Relaxed structures from a DFT study of these cases:
- an O vacancy near the interface of amorphous Al2O3 on amorphous In3GaZn2O8
- an O vacancy with 2 N in place of 2 O beside it near the interface of amorphous Al2O3 on amorphous In3GaZn2O8

They can include metastable forms and reference structures, such as a clean host or a free molecule. Learned potentials proposed many of the starting structures, and made any amorphous part.

A periodic cell (Al52Ga10In30N2O155Zn20, charge +1, net moment 1 μB), relaxed in r2SCAN:
269
Lattice="11 0 0 0 11 0 0 0 26.1985" pbc="T T T"
O 0.352 10.121 0.207
In 8.292 3.491 0.323
O 7.521 9.439 0.269
In 2.526 3.771 0.603
O 5.567 7.1 0.605
Zn 6.88 0.196 0.838
Zn 3.546 0.39 0.773
O 9.247 5.181 0.986
Ga 5.732 5.219 1.056
In 3.495 7.453 1.102
In 9.389 9.15 1.127
O 5.955 3.177 1.169
O 1.348 7.77 1.192
O 3.85 5.214 1.421
In 0.101 6.069 1.432
Zn 0.034 2.513 1.579
O 9.172 2.267 1.728
O 3.279 9.713 1.727
O 3.294 2.087 1.905
Zn 1.341 9.75 1.949
O 1.026 4.044 2.279
O 9.426 7.509 2.443
O 5.846 0.125 2.48
O 0.856 0.858 2.542
O 8.841 10.565 2.593
Zn 8.454 5.732 2.672
In 5.316 2.142 2.833
O 6.526 5.629 2.772
O 3.989 7.293 3.159
Ga 2.334 1.587 3.441
Zn 4.13 5.218 3.404
Ga 10.333 0.175 3.482
Zn 8.866 2.788 3.535
In 4.326 9.525 3.532
O 0.581 6.576 3.65
O 0.227 9.5 3.615
O 7.159 2.016 3.96
O 9.444 4.563 4.027
Ga 10.185 7.782 4.141
O 4.704 3.569 4.249
O 6.167 8.971 4.244
In 7.283 10.742 4.176
O 3.589 0.46 4.256
In 0.649 4.498 4.327
Zn 2.349 7.179 4.268
O 10.029 1.547 4.624
In 6.421 6.929 4.561
O 2.666 5.351 4.83
O 1.775 2.632 4.851
O 8.537 7.188 5.061
O 3.011 8.777 5.183
Zn 1.222 9.516 5.311
O 8.831 10.205 5.621
In 6.361 2.919 5.666
O 6.851 5.034 5.696
O 10.862 8.178 5.909
Zn 4.328 0.55 6.039
O 6.388 0.564 6.025
In 3.211 3.885 6.096
In 8.963 5.09 6.057
O 0.109 4.874 6.35
O 5.243 7.043 6.336
Zn 1.222 1.591 6.435
In 9.129 1.089 6.488
O 4.557 2.406 6.643
O 8.201 3.03 6.799
O 1.401 10.687 6.781
In 8.87 8.484 6.887
Zn 0.425 6.64 7.032
In 3.94 8.378 7.109
Zn 5.887 5.537 7.324
O 10.707 1.743 7.565
O 4.325 10.402 7.643
O 2.135 2.9 7.652
O 9.402 6.523 7.656
O 1.854 7.863 7.809
In 6.441 10.871 8.049
O 4.226 4.759 8.102
O 7.213 8.868 8.128
Ga 0.974 9.576 8.144
O 8.357 0.674 8.456
In 3.982 2.636 8.705
O 10.219 9.303 8.744
In 7.819 2.864 8.911
In 0.379 3.06 8.935
O 6.912 4.88 8.92
O 5.947 1.852 8.954
Zn 8.693 5.708 9.238
O 4.391 8.199 9.342
O 9.569 3.982 9.713
Zn 2.416 7.645 9.71
O 1.815 9.791 9.795
In 3.939 10.258 9.896
In 4.979 5.192 10.039
O 3.205 1.217 10.055
In 6.628 8.354 10.08
In 9.282 0.218 10.243
O 6.042 10.424 10.238
O 1.847 3.69 10.283
Ga 10.205 8.225 10.285
O 0.6 7.068 10.416
O 8.589 7.32 10.396
O 10.828 1.551 10.465
Zn 1.42 0.508 10.667
O 4.614 3.318 10.827
Zn 6.008 1.631 10.943
O 8.007 1.845 10.931
O 3.239 6.294 10.934
O 6.098 6.513 11.143
In 1.373 5.385 11.34
Ga 2.981 2.728 11.534
O 10.018 9.635 11.548
In 9.464 3.072 11.861
O 3.637 9.552 12.049
Zn 8.027 6.398 12.068
In 4.485 7.559 12.099
O 2.004 1.358 12.343
O 10.973 4.38 12.541
O 8.051 4.552 12.542
O 6.237 8.678 12.451
O 5.249 1.266 12.688
O 2.643 4.152 12.874
Zn 5.457 10.393 12.883
O 9.943 1.426 13.262
Ga 9.961 8.979 13.336
O 8.69 7.682 13.353
Ga 0.736 1.197 13.636
In 2.384 9.192 13.648
Al 1.127 4.041 13.81
O 0.582 8.053 13.752
O 3.541 7.26 13.922
O 5.436 4.06 13.955
Al 7.199 4.458 14.077
Zn 3.834 5.177 14.06
Ga 5.747 2.214 14.153
In 6.942 8.184 14.433
O 1.211 10.694 14.522
N 7.606 2.631 14.566
O 0.975 2.627 14.747
O 6.277 10.209 14.681
O 9.444 9.955 14.845
O 1.268 5.358 14.883
In 9.024 1.125 15.209
N 7.22 5.93 15.162
Al 0.668 6.969 15.188
O 3.082 9.338 15.638
O 5.169 1.574 15.84
O 10.111 7.243 15.948
O 3.954 5.769 15.966
Al 3.616 7.634 16.008
O 5.502 7.714 16.017
Al 6.048 0.018 16.206
Al 9.729 8.997 16.323
Al 1.791 10.425 16.259
O 2.86 3.477 16.385
Al 5.706 5.836 16.356
Al 8.533 6.475 16.356
O 1.895 7.091 16.426
Al 1.171 2.584 16.56
Al 2.217 5.182 16.582
O 10.298 2.036 16.664
O 8.074 8.302 16.702
O 7.728 0.32 16.77
O 1.976 1.047 16.865
Al 4.418 2.851 16.93
O 0.254 9.682 16.968
O 5.686 4.14 17.148
O 0.493 4.218 17.166
O 8.79 5.038 17.353
O 5.423 9.885 17.417
Al 9.746 3.522 17.485
Al 6.429 8.31 17.501
O 7.976 2.785 17.866
O 6.663 6.386 17.902
O 3.887 7.756 17.948
Al 7.209 4.352 18.073
O 2.543 10.187 18.207
Al 7.851 1.126 18.352
O 4.166 1.953 18.418
O 2.453 5.291 18.379
Al 4.064 9.412 18.433
Al 2.48 1.068 18.706
Al 0.787 9.57 18.704
O 1.351 2.501 18.809
Al 2.655 6.929 18.913
Al 1.067 4.338 19.056
O 6.431 0.537 19.23
O 1.278 7.959 19.214
O 6.752 8.522 19.25
O 10.078 3.427 19.282
O 10.099 9.043 19.299
O 9.28 0.801 19.363
O 10.963 5.688 19.504
O 0.749 0.157 19.593
Al 10.823 1.798 19.579
Al 7.16 6.78 19.67
O 7.442 4.713 19.83
Al 5.016 1.497 19.946
Al 10.621 7.392 19.943
O 8.864 6.772 20.028
Al 9.369 4.992 20.055
O 4.491 9.352 20.196
Al 9.432 10.297 20.303
O 3.318 0.829 20.389
Al 6.337 9.958 20.354
O 3.394 6.752 20.517
O 5.879 6.367 20.841
O 5.845 2.816 20.926
O 1.818 4.262 20.86
O 7.931 10.159 21.125
O 0.384 1.873 21.306
Al 6.051 4.623 21.294
Al 4.771 7.734 21.297
O 5.509 0.341 21.445
Al 0.899 0.161 21.498
Al 3.738 10.454 21.534
Al 2.901 5.465 21.599
O 2.027 9.804 21.582
O 0.087 7.398 21.662
O 9.711 4.66 21.761
O 10.365 10.369 21.777
O 6.134 8.728 21.982
Al 1.354 3.069 22.078
O 4.317 4.547 22.182
Al 6.388 1.692 22.261
Al 1.66 8.127 22.409
Al 0.113 5.741 22.578
O 3.593 8.258 22.587
O 8.082 2.123 22.695
Al 7.53 9.464 22.698
O 7.108 4.76 22.802
O 1.892 6.292 22.774
Al 8.662 3.849 22.924
O 2.748 2.369 22.971
O 0.666 4.048 23.308
O 3.913 10.871 23.355
O 0.96 0.397 23.471
Al 4.096 3.385 23.51
O 8.97 8.832 23.514
Al 10.433 9.961 23.478
O 5.539 2.353 23.684
O 7.002 10.949 23.663
Al 2.594 0.859 23.907
O 0.723 8.771 23.892
O 10.125 5.928 24.031
O 4.99 6.389 24.053
Al 8.313 1.196 24.244
Al 6.528 5.696 24.226
Al 4.106 7.844 24.21
Al 5.345 10.729 24.397
Al 9.283 7.347 24.512
O 9.762 0.268 24.593
O 9.248 3.488 24.561
O 7.559 7.035 24.839
O 5.353 9.023 24.829
Al 10.942 4.103 24.905
O 3.976 3.387 25.287
Al 0.444 0.706 25.373
O 2.794 8.024 25.358
O 2.272 0.766 25.592
Al 5.647 2.581 25.608
O 6.549 4.534 25.562
O 7.41 1.737 25.668
Al 1.002 8.43 25.66
O 5.139 0.736 25.847
O 0.32 2.456 25.815
Al 6.542 8.148 25.823
O 10.234 7.827 25.906
O 1.03 5.034 25.976

A periodic cell (Al52Ga10In30N2O155Zn20, charge +2), relaxed in r2SCAN:
269
Lattice="11 0 0 0 11 0 0 0 26.1985" pbc="T T T"
O 0.359 10.12 0.202
In 8.294 3.494 0.315
O 7.528 9.441 0.267
In 2.537 3.775 0.601
O 5.574 7.101 0.602
Zn 6.879 0.193 0.835
Zn 3.547 0.393 0.769
O 9.251 5.177 0.995
Ga 5.737 5.221 1.054
In 3.504 7.458 1.099
In 9.397 9.158 1.121
O 5.962 3.177 1.168
O 1.358 7.769 1.19
O 3.855 5.218 1.421
In 0.106 6.072 1.425
Zn 0.048 2.511 1.573
O 9.183 2.284 1.733
O 3.281 9.717 1.725
O 3.298 2.091 1.905
Zn 1.342 9.751 1.946
O 1.029 4.046 2.281
O 9.422 7.515 2.438
O 5.849 0.127 2.482
O 0.857 0.861 2.545
O 8.845 10.583 2.586
Zn 8.453 5.74 2.674
In 5.319 2.146 2.83
O 6.525 5.629 2.776
O 3.999 7.299 3.162
Ga 2.337 1.592 3.44
Zn 4.131 5.218 3.402
Ga 10.335 0.181 3.488
Zn 8.872 2.794 3.539
In 4.328 9.535 3.529
O 0.579 6.581 3.646
O 0.223 9.502 3.611
O 7.165 2.023 3.958
O 9.44 4.569 4.031
Ga 10.182 7.785 4.132
In 7.283 10.751 4.171
O 3.595 0.468 4.257
O 4.704 3.568 4.253
In 0.644 4.505 4.326
Zn 2.35 7.181 4.253
O 6.16 8.985 4.27
O 10.037 1.555 4.636
In 6.408 6.935 4.554
O 2.661 5.353 4.823
O 1.775 2.632 4.855
O 8.529 7.19 5.055
O 2.999 8.783 5.176
Zn 1.212 9.518 5.307
O 8.832 10.218 5.611
In 6.363 2.926 5.664
O 6.846 5.04 5.708
O 10.851 8.182 5.906
Zn 4.332 0.567 6.035
O 6.396 0.589 6.03
In 3.209 3.886 6.084
In 8.959 5.101 6.059
O 5.218 7.032 6.324
Zn 1.206 1.602 6.432
O 0.101 4.88 6.352
In 9.119 1.095 6.492
O 4.557 2.42 6.657
O 8.203 3.038 6.81
O 1.381 10.695 6.773
In 8.86 8.488 6.863
Zn 0.419 6.646 7.033
In 3.924 8.382 7.093
Zn 5.868 5.539 7.324
O 10.711 1.716 7.587
O 2.116 2.91 7.65
O 4.318 10.412 7.635
O 9.392 6.536 7.664
O 1.834 7.875 7.814
O 4.204 4.774 8.108
O 7.194 8.885 8.079
Ga 0.954 9.586 8.143
In 6.431 10.893 8.051
O 8.348 0.69 8.467
In 3.966 2.653 8.71
O 10.202 9.325 8.761
In 7.803 2.875 8.916
In 0.365 3.065 8.946
O 6.887 4.9 8.932
O 5.932 1.858 8.978
Zn 8.682 5.712 9.243
O 4.375 8.191 9.303
O 9.554 3.984 9.712
Zn 2.403 7.653 9.716
O 1.805 9.803 9.791
In 3.925 10.262 9.867
In 4.945 5.229 10.041
In 6.592 8.342 9.998
O 3.203 1.227 10.063
O 6.025 10.39 10.242
In 9.263 0.215 10.258
O 1.84 3.691 10.29
Ga 10.188 8.221 10.277
O 0.586 7.071 10.427
O 8.559 7.336 10.398
O 10.809 1.551 10.48
Zn 1.411 0.518 10.665
O 4.598 3.35 10.826
O 7.988 1.854 10.947
Zn 5.987 1.72 10.969
O 3.23 6.323 10.966
O 6.075 6.564 11.14
In 1.366 5.386 11.348
Ga 2.979 2.722 11.546
O 9.977 9.603 11.572
In 9.448 3.075 11.872
O 3.615 9.546 12.038
Zn 7.954 6.46 12.071
In 4.496 7.574 12.151
O 1.995 1.349 12.35
O 10.961 4.373 12.549
O 8.037 4.603 12.494
O 6.216 8.719 12.537
O 5.189 1.318 12.688
Zn 5.393 10.444 12.813
O 2.629 4.146 12.879
O 9.932 1.406 13.267
Ga 9.946 8.934 13.341
O 8.635 7.639 13.455
Ga 0.728 1.188 13.643
In 2.352 9.191 13.633
Al 1.115 4.032 13.818
O 0.557 8.029 13.765
O 5.437 4.056 13.908
O 3.504 7.252 13.941
Al 7.21 4.382 14.012
Zn 3.833 5.147 14.055
Ga 5.741 2.2 14.188
N 7.607 2.621 14.515
In 7.037 8.517 14.479
O 1.181 10.673 14.526
O 6.258 10.429 14.658
O 0.97 2.616 14.753
O 9.367 9.907 14.844
O 1.262 5.347 14.894
In 9.003 1.145 15.213
Al 0.674 6.957 15.209
N 7.294 5.669 15.316
O 3.103 9.334 15.607
O 5.153 1.619 15.89
Al 3.64 7.615 15.933
O 5.604 7.663 15.903
O 3.979 5.753 15.956
O 10.13 7.232 16.001
Al 6.043 0.086 16.257
Al 9.745 8.992 16.339
Al 1.813 10.415 16.255
O 2.853 3.474 16.388
Al 5.709 5.776 16.398
Al 8.563 6.464 16.426
O 1.927 7.085 16.42
Al 1.17 2.572 16.569
Al 2.219 5.174 16.579
O 10.295 2.028 16.664
O 8.068 8.287 16.674
O 7.743 0.31 16.786
O 1.982 1.035 16.865
Al 4.39 2.859 16.982
O 0.268 9.677 16.956
O 0.49 4.212 17.171
O 5.65 4.135 17.252
O 8.807 5.039 17.438
O 5.434 9.848 17.367
Al 9.758 3.509 17.502
Al 6.419 8.274 17.494
O 7.981 2.77 17.86
O 6.667 6.397 17.903
O 3.957 7.735 17.897
Al 7.21 4.321 18.112
O 2.561 10.162 18.184
Al 7.862 1.113 18.369
O 4.144 1.931 18.444
O 2.469 5.283 18.369
Al 4.084 9.396 18.413
Al 2.467 1.044 18.721
Al 0.807 9.557 18.694
O 1.35 2.494 18.798
Al 2.693 6.925 18.878
Al 1.087 4.329 19.057
O 6.418 0.523 19.209
O 1.302 7.942 19.184
O 6.766 8.523 19.235
O 10.075 3.408 19.295
O 10.117 9.033 19.281
O 9.294 0.785 19.366
O 10.975 5.673 19.498
O 0.775 0.15 19.574
Al 10.831 1.789 19.584
Al 7.171 6.785 19.68
O 7.447 4.703 19.85
Al 10.641 7.38 19.927
Al 5.006 1.481 19.965
O 8.879 6.769 20.008
Al 9.376 4.984 20.051
O 4.499 9.339 20.177
Al 9.443 10.277 20.299
O 3.307 0.807 20.409
Al 6.343 9.948 20.351
O 3.413 6.747 20.493
O 1.831 4.251 20.848
O 5.892 6.363 20.842
O 5.85 2.802 20.927
O 7.94 10.153 21.117
O 0.402 1.861 21.302
Al 6.057 4.614 21.299
Al 4.782 7.724 21.291
O 5.516 0.328 21.438
Al 0.92 0.151 21.493
Al 3.742 10.423 21.539
Al 2.913 5.461 21.578
O 0.097 7.391 21.647
O 2.028 9.779 21.568
O 9.717 4.663 21.759
O 10.383 10.357 21.763
O 6.144 8.726 21.966
Al 1.366 3.063 22.075
O 4.325 4.545 22.174
Al 6.396 1.679 22.266
Al 1.666 8.121 22.404
Al 0.119 5.735 22.573
O 3.606 8.259 22.576
O 8.091 2.121 22.692
Al 7.536 9.463 22.694
O 7.114 4.756 22.803
O 1.901 6.288 22.753
Al 8.667 3.847 22.92
O 2.758 2.37 22.971
O 0.674 4.045 23.301
O 3.919 10.864 23.353
O 0.974 0.386 23.46
Al 4.104 3.387 23.508
O 8.977 8.831 23.506
Al 10.443 9.958 23.468
O 5.544 2.349 23.684
O 7.006 10.952 23.653
Al 2.604 0.859 23.903
O 0.726 8.761 23.885
O 10.14 5.932 24.028
O 4.998 6.388 24.043
Al 8.322 1.194 24.242
Al 6.537 5.696 24.224
Al 4.116 7.845 24.204
Al 5.351 10.728 24.396
Al 9.293 7.348 24.508
O 9.773 0.266 24.582
O 9.254 3.493 24.558
O 7.57 7.035 24.837
O 5.366 9.021 24.821
Al 10.951 4.099 24.899
O 3.985 3.39 25.285
Al 0.451 0.703 25.366
O 2.803 8.024 25.351
O 2.277 0.771 25.587
Al 5.653 2.579 25.606
O 6.555 4.536 25.562
O 7.419 1.735 25.667
Al 1.01 8.428 25.655
O 5.145 0.734 25.848
O 0.317 2.451 25.811
Al 6.552 8.147 25.82
O 10.241 7.825 25.907
O 1.035 5.029 25.974

A periodic cell (Al52Ga10In30N2O155Zn20, charge +3, net moment 1 μB), relaxed in r2SCAN:
269
Lattice="11 0 0 0 11 0 0 0 26.1985" pbc="T T T"
In 8.181 3.515 0.224
O 0.351 10.106 0.212
O 7.537 9.418 0.272
In 2.562 3.781 0.613
O 5.56 7.114 0.582
Zn 6.827 0.13 0.826
Zn 3.501 0.382 0.766
Ga 5.73 5.25 1.042
O 5.964 3.154 1.121
O 9.3 5.013 1.13
In 3.508 7.48 1.111
In 9.412 9.16 1.122
O 1.359 7.764 1.196
O 3.862 5.223 1.423
In 0.166 6.047 1.485
Zn 0.133 2.481 1.589
O 3.277 9.714 1.736
O 9.227 2.574 1.77
O 3.294 2.085 1.894
Zn 1.34 9.746 1.952
O 1.058 4.043 2.313
O 9.463 7.473 2.411
O 5.849 0.129 2.484
O 8.882 10.69 2.513
O 0.858 0.862 2.575
O 6.543 5.631 2.748
In 5.324 2.151 2.816
Zn 8.46 5.747 2.756
O 4.027 7.294 3.165
Zn 4.148 5.219 3.41
Ga 2.355 1.601 3.458
In 4.345 9.543 3.536
Ga 10.341 0.151 3.554
Zn 8.883 2.838 3.639
O 0.219 9.483 3.603
O 0.613 6.569 3.659
O 7.183 2.036 3.928
O 9.475 4.6 4.073
Ga 10.206 7.764 4.134
O 3.622 0.481 4.249
O 4.727 3.567 4.233
O 6.196 8.991 4.233
In 7.295 10.771 4.16
Zn 2.389 7.18 4.281
In 0.682 4.498 4.374
O 10.062 1.593 4.621
In 6.411 6.947 4.558
O 2.693 5.355 4.842
O 1.806 2.643 4.871
O 8.545 7.207 5.026
O 3.03 8.794 5.169
Zn 1.234 9.501 5.309
O 8.907 10.247 5.532
In 6.377 2.935 5.653
O 6.865 5.054 5.683
O 10.873 8.174 5.896
Zn 4.348 0.579 6.034
O 6.425 0.592 6.01
In 3.238 3.911 6.13
In 8.974 5.111 6.095
O 5.231 7.044 6.322
O 0.131 4.881 6.391
In 9.157 1.113 6.489
Zn 1.259 1.596 6.452
O 4.585 2.427 6.65
O 8.22 3.051 6.785
In 8.891 8.519 6.848
O 1.419 10.692 6.757
Zn 0.44 6.657 7.053
In 3.954 8.401 7.102
Zn 5.897 5.552 7.317
O 10.738 1.736 7.578
O 9.408 6.56 7.645
O 4.339 10.428 7.63
O 2.16 2.908 7.666
O 1.867 7.891 7.798
In 6.449 10.905 8.043
O 4.239 4.771 8.105
O 7.218 8.897 8.055
Ga 0.992 9.607 8.14
O 8.368 0.693 8.433
In 4.002 2.65 8.72
O 10.232 9.332 8.72
In 7.831 2.885 8.904
In 0.401 3.092 8.922
O 6.928 4.901 8.908
O 5.961 1.87 8.972
Zn 8.713 5.726 9.228
O 4.401 8.214 9.325
O 9.59 4.004 9.685
Zn 2.424 7.653 9.694
O 1.83 9.822 9.789
In 3.957 10.282 9.875
In 4.997 5.205 10.037
In 6.641 8.363 10.005
O 3.229 1.239 10.078
In 9.302 0.238 10.215
O 6.065 10.416 10.218
O 1.867 3.704 10.297
Ga 10.223 8.246 10.257
O 0.609 7.076 10.393
O 8.597 7.357 10.356
O 10.839 1.585 10.468
Zn 1.432 0.54 10.664
O 8.026 1.861 10.914
O 4.635 3.342 10.857
O 3.252 6.31 10.93
Zn 6.029 1.691 10.969
O 6.117 6.551 11.115
In 1.387 5.404 11.346
O 10.041 9.662 11.516
Ga 2.992 2.744 11.552
In 9.511 3.069 11.825
Zn 8.034 6.425 12.018
O 3.658 9.582 12.018
In 4.498 7.592 12.059
O 2.016 1.362 12.363
O 10.997 4.382 12.539
O 8.073 4.56 12.459
O 6.226 8.704 12.472
O 5.295 1.303 12.728
O 2.666 4.155 12.914
Zn 5.474 10.427 12.879
O 9.941 1.431 13.261
O 8.704 7.714 13.299
Ga 9.97 9.017 13.295
Ga 0.732 1.224 13.646
In 2.359 9.301 13.56
O 0.605 8.098 13.681
Al 1.133 4.047 13.827
O 3.558 7.247 13.882
O 5.51 4.1 14.013
Al 7.259 4.455 13.999
Zn 3.896 5.141 14.088
Ga 5.785 2.237 14.205
In 6.949 8.23 14.412
O 1.194 10.714 14.536
N 7.651 2.664 14.58
O 6.24 10.21 14.715
O 0.948 2.639 14.777
O 9.428 9.963 14.822
O 1.215 5.383 14.886
N 7.511 6.08 14.884
Al 0.691 7.028 15.12
In 9.035 1.126 15.214
O 3.142 9.362 15.536
Al 3.584 7.616 15.717
O 5.196 1.63 15.902
O 10.157 7.285 15.911
O 3.813 5.756 15.973
O 5.517 7.58 16.056
Al 6.026 0.026 16.241
Al 8.621 6.508 16.326
Al 9.758 9.025 16.296
Al 1.832 10.393 16.252
O 2.811 3.474 16.409
O 1.902 7.195 16.361
Al 1.154 2.557 16.601
Al 2.102 5.184 16.567
O 10.277 2.023 16.703
O 8.12 8.288 16.7
O 7.717 0.313 16.773
O 1.982 1.009 16.884
O 0.268 9.685 16.949
Al 4.354 2.863 16.993
Al 5.114 6.042 17.119
O 0.449 4.23 17.157
O 8.727 5.047 17.291
O 5.491 4.261 17.411
O 5.419 9.811 17.4
Al 9.704 3.531 17.47
Al 6.518 8.33 17.494
O 7.905 2.81 17.836
O 6.66 6.408 17.998
O 4.029 7.501 18.036
Al 7.168 4.392 18.093
O 2.58 10.06 18.145
Al 7.829 1.141 18.346
O 4.122 1.917 18.444
O 2.415 5.276 18.364
Al 4.088 9.261 18.416
Al 2.457 1.015 18.714
Al 0.798 9.532 18.672
O 1.332 2.495 18.77
Al 2.631 6.868 18.986
Al 1.025 4.319 19.055
O 6.408 0.523 19.213
O 1.287 7.931 19.21
O 6.805 8.549 19.249
O 9.272 0.784 19.336
O 10.05 3.419 19.265
O 10.11 9.022 19.287
O 0.791 0.144 19.523
Al 10.807 1.781 19.534
O 10.93 5.679 19.48
Al 7.179 6.821 19.744
O 7.46 4.696 19.853
Al 4.987 1.459 19.956
Al 10.62 7.378 19.958
Al 9.357 4.977 20.086
O 8.869 6.772 20.104
O 4.489 9.284 20.183
Al 9.409 10.275 20.277
O 3.29 0.767 20.398
Al 6.329 9.952 20.35
O 3.371 6.707 20.574
O 5.863 6.338 20.836
O 5.84 2.777 20.93
O 1.78 4.258 20.872
O 7.921 10.173 21.128
O 0.383 1.844 21.26
Al 6.051 4.587 21.287
Al 4.767 7.694 21.331
Al 0.911 0.135 21.438
O 5.492 0.299 21.439
Al 3.716 10.38 21.533
O 2 9.755 21.557
Al 2.888 5.42 21.651
O 0.117 7.351 21.663
O 10.373 10.351 21.728
O 9.726 4.624 21.777
O 6.151 8.687 21.966
Al 1.327 3.036 22.072
O 4.317 4.502 22.185
Al 6.386 1.649 22.256
Al 1.659 8.097 22.42
Al 0.127 5.709 22.602
O 3.59 8.281 22.588
O 8.076 2.093 22.715
Al 7.535 9.437 22.685
O 7.105 4.735 22.794
O 1.904 6.266 22.831
Al 8.654 3.82 22.921
O 2.733 2.34 22.953
O 0.663 4.004 23.328
O 3.888 10.845 23.346
O 0.936 0.371 23.446
Al 10.452 9.96 23.436
Al 4.09 3.336 23.498
O 8.989 8.825 23.481
O 5.529 2.294 23.69
O 6.985 10.913 23.655
Al 2.567 0.832 23.885
O 0.716 8.753 23.891
O 10.142 5.924 24.044
O 4.996 6.406 23.979
Al 8.288 1.125 24.239
Al 6.531 5.719 24.185
Al 4.099 7.842 24.21
Al 5.321 10.706 24.374
Al 9.305 7.356 24.488
O 9.753 0.231 24.581
O 9.229 3.522 24.571
O 7.574 7.044 24.814
O 5.353 9.011 24.822
Al 10.94 4.066 24.921
O 3.972 3.356 25.277
Al 0.422 0.678 25.361
O 2.793 8.016 25.361
O 2.248 0.767 25.573
Al 5.595 2.494 25.604
O 6.541 4.608 25.562
O 7.41 1.689 25.675
Al 0.999 8.409 25.658
O 5.117 0.688 25.847
O 0.247 2.41 25.832
Al 6.553 8.144 25.804
O 10.23 7.802 25.914
O 1.018 4.991 26.006
